Relaxed crystal structures

Pd5Si3 (Pbam), relaxed in r2SCAN:
{"group": "Pbam", "cell": {"a": 5.745, "b": 10.776, "c": 3.766}, "sites": [["Pd", "2a", 0, 0, 0], ["Pd", "4g", 0.3268, 0.2053, 0], ["Pd", "4h", 0.1588, 0.391, 0.5], ["Si", "2c", 0, 0.5, 0], ["Si", "4h", 0.0623, 0.1645, 0.5]]}

Cu5Si3 (Pbam), relaxed in r2SCAN:
{"group": "Pbam", "cell": {"a": 5.425, "b": 9.967, "c": 3.576}, "sites": [["Cu", "2a", 0, 0, 0], ["Cu", "4g", 0.5056, 0.2437, 0], ["Cu", "4h", 0.259, 0.3751, 0.5], ["Si", "2c", 0, 0.5, 0], ["Si", "4h", 0.2379, 0.127, 0.5]]}

Au5Si3 (Imm2), relaxed in PBEsol:
{"group": "Imm2", "cell": {"a": 3.237, "b": 9.338, "c": 9.124}, "sites": [["Au", "2a", 0, 0, 0], ["Au", "2a", 0, 0, 0.298], ["Au", "2b", 0, 0.5, 0.0453], ["Au", "4d", 0, 0.27, 0.637], ["Si", "2a", 0, 0, 0.7408], ["Si", "4d", 0, 0.2591, 0.9104]]}

Au5Si3 (C2/m), relaxed in r2SCAN:
{"group": "C2/m", "cell": {"a": 9.265, "b": 7.364, "c": 8.768, "beta": 99.3}, "sites": [["Au", "4i", 0.1348, 0, 0.4359], ["Au", "8j", 0.1014, 0.2966, 0.646], ["Au", "8j", 0.1158, 0.2836, 0.1683], ["Si", "4i", 0.3703, 0, 0.5979], ["Si", "8j", 0.1433, 0.1599, 0.9124]]}

Au5Si3 (Pnc2), relaxed in r2SCAN:
{"group": "Pnc2", "cell": {"a": 4.323, "b": 8.211, "c": 8.273}, "sites": [["Au", "2a", 0, 0, 0], ["Au", "4c", 0.2512, 0.1305, 0.2977], ["Au", "4c", 0.2838, 0.6472, 0.2166], ["Si", "2a", 0, 0, 0.5193], ["Si", "4c", 0.4884, 0.1829, 0.0031]]}

Au5Si3 (Pnc2), relaxed in PBEsol:
{"group": "Pnc2", "cell": {"a": 4.276, "b": 7.982, "c": 8.325}, "sites": [["Au", "2a", 0, 0, 0], ["Au", "4c", 0.2452, 0.126, 0.2956], ["Au", "4c", 0.2833, 0.6476, 0.2232], ["Si", "2a", 0, 0, 0.5237], ["Si", "4c", 0.4862, 0.1882, 0.005]]}

Au5Si3 (Cmmm), relaxed in r2SCAN:
{"group": "Cmmm", "cell": {"a": 3.928, "b": 38.667, "c": 3.957}, "sites": [["Au", "2b", 0.5, 0, 0], ["Au", "2d", 0, 0, 0.5], ["Au", "4i", 0, 0.0582, 0], ["Au", "4j", 0, 0.4435, 0.5], ["Au", "4j", 0, 0.1273, 0.5], ["Au", "4i", 0, 0.3889, 0], ["Si", "4i", 0, 0.1634, 0], ["Si", "4i", 0, 0.3016, 0], ["Si", "4j", 0, 0.2673, 0.5]]}

Au5Si3 (C2), relaxed in r2SCAN:
{"group": "C2", "cell": {"a": 7.72, "b": 7.704, "c": 20.416, "beta": 98.79}, "sites": [["Au", "2a", 0, 0, 0], ["Au", "2a", 0, 0.367, 0], ["Au", "4c", 0.0056, 0.9776, 0.2592], ["Au", "4c", 0.0167, 0.1546, 0.8741], ["Au", "4c", 0.0175, 0.7915, 0.8796], ["Au", "4c", 0.0967, 0.4757, 0.2646], ["Au", "4c", 0.1684, 0.472, 0.1307], ["Au", "4c", 0.1883, 0.6842, 0.0132], ["Au", "4c", 0.2035, 0.4757, 0.8974], ["Au", "4c", 0.2119, 0.6828, 0.7799], ["Au", "4c", 0.2176, 0.2716, 0.7784], ["Si", "4c", 0.055, 0.2254, 0.3317], ["Si", "4c", 0.055, 0.7277, 0.3311], ["Si", "4c", 0.1375, 0.9764, 0.5346], ["Si", "4c", 0.1395, 0.4763, 0.5324], ["Si", "4c", 0.1677, 0.2293, 0.6009], ["Si", "4c", 0.167, 0.7233, 0.601]]}

Be5Si3 (P3m1), relaxed in PBEsol:
{"group": "P3m1", "cell": {"a": 3.646, "c": 9.043}, "sites": [["Si", "1a", 0, 0, 0], ["Si", "1b", "1/3", "2/3", 0.3518], ["Si", "1c", "2/3", "1/3", 0.698], ["Be", "1a", 0, 0, 0.2471], ["Be", "1a", 0, 0, 0.7572], ["Be", "1b", "1/3", "2/3", 0.1092], ["Be", "1b", "1/3", "2/3", 0.6047], ["Be", "1c", "2/3", "1/3", 0.4461]]}

Au5Si3 (P2/m), relaxed in r2SCAN:
{"group": "P2/m", "cell": {"a": 3.827, "b": 14.149, "c": 5.78, "beta": 87.31}, "sites": [["Si", "2m", 0.743, 0, 0.1158], ["Si", "4o", 0.7588, 0.1255, 0.383], ["Au", "4o", 0.9764, 0.274, 0.2393], ["Au", "2j", 0.5, 0.3887, 0], ["Au", "2l", 0.5, 0.3869, 0.5], ["Au", "2n", -0.0035, 0.5, 0.2517]]}

Al5Si3 (Pmma), relaxed in r2SCAN:
{"group": "Pmma", "cell": {"a": 3.938, "b": 3.896, "c": 36.676}, "sites": [["Al", "2f", 0.25, 0.5, 0.7518], ["Al", "2e", 0.25, 0, 0.2537], ["Al", "2f", 0.25, 0.5, 0.3077], ["Al", "2e", 0.25, 0, 0.6946], ["Al", "2f", 0.25, 0.5, 0.6384], ["Al", "2e", 0.25, 0, 0.362], ["Al", "2f", 0.25, 0.5, 0.4173], ["Al", "2e", 0.25, 0, 0.5832], ["Al", "2f", 0.25, 0.5, 0.5279], ["Al", "2e", 0.25, 0, 0.4724], ["Si", "2e", 0.25, 0, 0.0182], ["Si", "2f", 0.25, 0.5, 0.055], ["Si", "2f", 0.25, 0.5, 0.9087], ["Si", "2e", 0.25, 0, 0.872], ["Si", "2e", 0.25, 0, 0.1644], ["Si", "2f", 0.25, 0.5, 0.2033]]}

Al5Si3 (Imma), relaxed in r2SCAN:
{"group": "Imma", "cell": {"a": 3.895, "b": 3.943, "c": 73.281}, "sites": [["Al", "4e", 0, 0.25, 0.6243], ["Al", "4e", 0, 0.25, 0.1271], ["Al", "4e", 0, 0.25, 0.3459], ["Al", "4e", 0, 0.25, 0.847], ["Al", "4e", 0, 0.25, 0.681], ["Al", "4e", 0, 0.25, 0.1812], ["Al", "4e", 0, 0.25, 0.2912], ["Al", "4e", 0, 0.25, 0.7914], ["Al", "4e", 0, 0.25, 0.7362], ["Al", "4e", 0, 0.25, 0.2362], ["Si", "4e", 0, 0.25, 0.0091], ["Si", "4e", 0, 0.25, 0.4725], ["Si", "4e", 0, 0.25, 0.5457], ["Si", "4e", 0, 0.25, 0.9359], ["Si", "4e", 0, 0.25, 0.0823], ["Si", "4e", 0, 0.25, 0.3982]]}
